Relaxed structures: Sc3P2Bi

In Sc3P2Bi, one Sc atom in 18 (3-fold site) was replaced by Ti or Hf. All runs used one cell of 36 atoms, in which the atoms and the lattice relaxed.

Sc3P2Bi (P63/mmc), relaxed in r2SCAN:
{"group": "P6_3/mmc", "cell": {"a": 3.832, "c": 20.0}, "sites": [["Bi", "2b", 0, 0, 0.25], ["P", "4f", "1/3", "2/3", 0.5765], ["Sc", "2a", 0, 0, 0], ["Sc", "4f", "1/3", "2/3", 0.1463]]}

Sc3P2Bi (P63/mmc), relaxed in HSE06:
{"group": "P6_3/mmc", "cell": {"a": 3.824, "c": 19.923}, "sites": [["Bi", "2b", 0, 0, 0.25], ["P", "4f", "1/3", "2/3", 0.0765], ["Sc", "2a", 0, 0, 0], ["Sc", "4f", "1/3", "2/3", 0.6467]]}

Sc3P2Bi (P63/mmc), relaxed in HISS:
{"group": "P6_3/mmc", "cell": {"a": 3.836, "c": 19.79}, "sites": [["Bi", "2b", 0, 0, 0.25], ["P", "4f", "1/3", "2/3", 0.5769], ["Sc", "2a", 0, 0, 0], ["Sc", "4f", "1/3", "2/3", 0.148]]}

Ti substituting for Sc (3-fold site) in Sc3P2Bi (P63/mmc), 1 in 18, relaxed in r2SCAN:
{"group": "P31m", "cell": {"a": 6.62, "c": 19.905}, "sites": [["Bi", "3c", 0, 0.6662, 0.7506], ["Bi", "3c", 0, 0.6744, 0.247], ["P", "1a", 0, 0, 0.5757], ["P", "1a", 0, 0, 0.9254], ["P", "2b", "1/3", "2/3", 0.5757], ["P", "2b", "1/3", "2/3", 0.9254], ["P", "3c", 0, 0.3247, 0.0793], ["P", "3c", 0, 0.3347, 0.4218], ["Sc", "1a", 0, 0, 0.3531], ["Sc", "2b", "1/3", "2/3", 0.1474], ["Sc", "2b", "1/3", "2/3", 0.3511], ["Sc", "3c", 0, 0.3327, 0.8557], ["Sc", "3c", 0, 0.3334, 0.6459], ["Sc", "3c", 0, 0.6648, 0.0022], ["Sc", "3c", 0, 0.6667, 0.4988], ["Ti", "1a", 0, 0, 0.1429]]}

Ti substituting for Sc (3-fold site) in Sc3P2Bi (P63/mmc), 1 in 18, relaxed in PBEsol:
{"group": "P31m", "cell": {"a": 6.49, "c": 19.975}, "sites": [["Bi", "3c", 0, 0.324, 0.753], ["Bi", "3c", 0, 0.3334, 0.2493], ["P", "1a", 0, 0, 0.0728], ["P", "1a", 0, 0, 0.4257], ["P", "2b", "1/3", "2/3", 0.0732], ["P", "2b", "1/3", "2/3", 0.4257], ["P", "3c", 0, 0.665, 0.5773], ["P", "3c", 0, 0.6741, 0.9218], ["Sc", "1a", 0, 0, 0.6447], ["Sc", "2b", "1/3", "2/3", 0.6469], ["Sc", "2b", "1/3", "2/3", 0.8547], ["Sc", "3c", 0, 0.333, 0.5016], ["Sc", "3c", 0, 0.3356, 0.9974], ["Sc", "3c", 0, 0.6665, 0.3571], ["Sc", "3c", 0, 0.6673, 0.1412], ["Ti", "1a", 0, 0, 0.8596]]}

Ti substituting for Sc (3-fold site) in Sc3P2Bi (P63/mmc), 1 in 18, relaxed in HSE06:
{"group": "P31m", "cell": {"a": 6.606, "c": 19.81}, "sites": [["Bi", "3c", 0, 0.6669, 0.2493], ["Bi", "3c", 0, 0.6749, 0.7533], ["P", "1a", 0, 0, 0.0744], ["P", "1a", 0, 0, 0.4244], ["P", "2b", "1/3", "2/3", 0.0743], ["P", "2b", "1/3", "2/3", 0.4244], ["P", "3c", 0, 0.3237, 0.9204], ["P", "3c", 0, 0.3349, 0.5785], ["Sc", "1a", 0, 0, 0.6475], ["Sc", "2b", "1/3", "2/3", 0.6498], ["Sc", "2b", "1/3", "2/3", 0.8522], ["Sc", "3c", 0, 0.3327, 0.1445], ["Sc", "3c", 0, 0.3335, 0.3537], ["Sc", "3c", 0, 0.6648, 0.9976], ["Sc", "3c", 0, 0.6667, 0.5014], ["Ti", "1a", 0, 0, 0.8562]]}

Ti substituting for Sc (3-fold site) in Sc3P2Bi (P63/mmc), 1 in 18, relaxed in HISS:
{"group": "P31m", "cell": {"a": 6.627, "c": 19.665}, "sites": [["Bi", "3c", 0, 0.6663, 0.2493], ["Bi", "3c", 0, 0.6753, 0.7535], ["P", "1a", 0, 0, 0.0748], ["P", "1a", 0, 0, 0.4241], ["P", "2b", "1/3", "2/3", 0.0746], ["P", "2b", "1/3", "2/3", 0.424], ["P", "3c", 0, 0.3231, 0.9197], ["P", "3c", 0, 0.3349, 0.5791], ["Sc", "1a", 0, 0, 0.6489], ["Sc", "2b", "1/3", "2/3", 0.6513], ["Sc", "2b", "1/3", "2/3", 0.8508], ["Sc", "3c", 0, 0.3327, 0.1459], ["Sc", "3c", 0, 0.3334, 0.3525], ["Sc", "3c", 0, 0.6655, 0.9976], ["Sc", "3c", 0, 0.6666, 0.5015], ["Ti", "1a", 0, 0, 0.8537]]}

Hf substituting for Sc (3-fold site) in Sc3P2Bi (P63/mmc), 1 in 18, relaxed in r2SCAN:
{"group": "P31m", "cell": {"a": 6.64, "c": 19.93}, "sites": [["Bi", "3c", 0, 0.333, 0.2492], ["Bi", "3c", 0, 0.3336, 0.7502], ["Hf", "1a", 0, 0, 0.1449], ["P", "1a", 0, 0, 0.576], ["P", "1a", 0, 0, 0.9242], ["P", "2b", "1/3", "2/3", 0.5761], ["P", "2b", "1/3", "2/3", 0.9244], ["P", "3c", 0, 0.6665, 0.4226], ["P", "3c", 0, 0.67, 0.0775], ["Sc", "1a", 0, 0, 0.3529], ["Sc", "2b", "1/3", "2/3", 0.1472], ["Sc", "2b", "1/3", "2/3", 0.3529], ["Sc", "3c", 0, 0.3333, 0.4994], ["Sc", "3c", 0, 0.3344, 0.0005], ["Sc", "3c", 0, 0.6667, 0.646], ["Sc", "3c", 0, 0.6671, 0.8548]]}

Hf substituting for Sc (3-fold site) in Sc3P2Bi (P63/mmc), 1 in 18, relaxed in PBEsol:
{"group": "P31m", "cell": {"a": 6.512, "c": 19.987}, "sites": [["Bi", "3c", 0, 0.6667, 0.2498], ["Bi", "3c", 0, 0.667, 0.7507], ["Hf", "1a", 0, 0, 0.8571], ["P", "1a", 0, 0, 0.0744], ["P", "1a", 0, 0, 0.4253], ["P", "2b", "1/3", "2/3", 0.0743], ["P", "2b", "1/3", "2/3", 0.4253], ["P", "3c", 0, 0.3318, 0.9237], ["P", "3c", 0, 0.3335, 0.5765], ["Sc", "1a", 0, 0, 0.6451], ["Sc", "2b", "1/3", "2/3", 0.6451], ["Sc", "2b", "1/3", "2/3", 0.8548], ["Sc", "3c", 0, 0.3332, 0.1422], ["Sc", "3c", 0, 0.3334, 0.3569], ["Sc", "3c", 0, 0.6659, 0.999], ["Sc", "3c", 0, 0.6667, 0.501]]}

Hf substituting for Sc (3-fold site) in Sc3P2Bi (P63/mmc), 1 in 18, relaxed in HSE06:
{"group": "P31m", "cell": {"a": 6.626, "c": 19.851}, "sites": [["Bi", "3c", 0, 0.6663, 0.2492], ["Bi", "3c", 0, 0.6667, 0.7503], ["Hf", "1a", 0, 0, 0.1455], ["P", "1a", 0, 0, 0.5761], ["P", "1a", 0, 0, 0.9242], ["P", "2b", "1/3", "2/3", 0.5761], ["P", "2b", "1/3", "2/3", 0.9244], ["P", "3c", 0, 0.3306, 0.0774], ["P", "3c", 0, 0.3334, 0.4225], ["Sc", "1a", 0, 0, 0.3522], ["Sc", "2b", "1/3", "2/3", 0.1474], ["Sc", "2b", "1/3", "2/3", 0.3525], ["Sc", "3c", 0, 0.333, 0.8545], ["Sc", "3c", 0, 0.3334, 0.6465], ["Sc", "3c", 0, 0.6659, 0.0006], ["Sc", "3c", 0, 0.6666, 0.4995]]}

Hf substituting for Sc (3-fold site) in Sc3P2Bi (P63/mmc), 1 in 18, relaxed in HISS:
{"group": "P31m", "cell": {"a": 6.647, "c": 19.704}, "sites": [["Bi", "3c", 0, 0.666, 0.7509], ["Bi", "3c", 0, 0.668, 0.2497], ["Hf", "1a", 0, 0, 0.8529], ["P", "1a", 0, 0, 0.0762], ["P", "1a", 0, 0, 0.4236], ["P", "2b", "1/3", "2/3", 0.0758], ["P", "2b", "1/3", "2/3", 0.4237], ["P", "3c", 0, 0.3301, 0.9219], ["P", "3c", 0, 0.3333, 0.578], ["Sc", "1a", 0, 0, 0.6494], ["Sc", "2b", "1/3", "2/3", 0.649], ["Sc", "2b", "1/3", "2/3", 0.851], ["Sc", "3c", 0, 0.3333, 0.1468], ["Sc", "3c", 0, 0.3336, 0.3523], ["Sc", "3c", 0, 0.6662, 0.9993], ["Sc", "3c", 0, 0.6667, 0.5007]]}
